Relaxed point defects in Hf3Si2 (P4/mbm)

Each is one defect in a periodic cell, named by the atoms that it adds and removes. Nearby atoms may have rearranged, and its site needn't be the most stable one. Unless it was free, the lattice is the bulk crystal's, which may come from another functional.

Mo in place of one Hf atom (Hf35MoSi24), relaxed in r2SCAN:
60
Lattice="7.0014 7.0014 0 -7.0014 7.0014 0 0 0 10.9753" pbc="T T T"
Si 0.863 2.603 0.001
Hf -3.497 3.503 0.001
Si -0.867 4.352 0.001
Si -4.398 6.143 0.001
Si 2.656 6.133 0.001
Mo -6.998 7.004 0.003
Hf 0.004 7.004 0.001
Si -2.648 7.874 0.001
Si 4.406 7.863 0.001
Si 0.874 9.655 0.001
Hf -3.496 10.505 0.001
Si -0.856 11.406 0.002
Hf -1.184 2.244 1.822
Hf 1.219 4.701 1.827
Hf -2.298 5.789 1.827
Hf 4.764 5.816 1.822
Hf -4.756 8.191 1.822
Hf 2.306 8.219 1.828
Hf -1.211 9.306 1.827
Hf 1.192 11.763 1.822
Si 0.874 2.636 3.666
Hf -3.496 3.503 3.652
Si -0.863 4.366 3.65
Si -4.363 6.134 3.666
Si 2.642 6.136 3.65
Hf -6.997 7.004 3.721
Hf 0.004 7.004 3.653
Si -2.633 7.871 3.651
Si 4.372 7.874 3.666
Si 0.872 9.641 3.651
Hf -3.496 10.505 3.652
Si -0.866 11.371 3.666
Hf -1.211 2.302 5.489
Hf 1.217 4.72 5.489
Hf -2.28 5.791 5.489
Hf 4.707 5.788 5.489
Hf -4.698 8.219 5.489
Hf 2.288 8.216 5.489
Hf -1.208 9.288 5.489
Hf 1.22 11.706 5.489
Si 0.874 2.636 7.313
Hf -3.496 3.503 7.326
Si -0.863 4.366 7.328
Si -4.364 6.134 7.313
Si 2.642 6.137 7.328
Hf -6.997 7.004 7.257
Hf 0.004 7.004 7.325
Si -2.633 7.871 7.328
Si 4.372 7.874 7.312
Si 0.872 9.641 7.328
Hf -3.497 10.505 7.326
Si -0.866 11.372 7.313
Hf -1.184 2.244 9.156
Hf 1.22 4.702 9.151
Hf -2.298 5.789 9.151
Hf 4.764 5.816 9.156
Hf -4.755 8.191 9.156
Hf 2.306 8.219 9.15
Hf -1.211 9.306 9.151
Hf 1.192 11.763 9.156
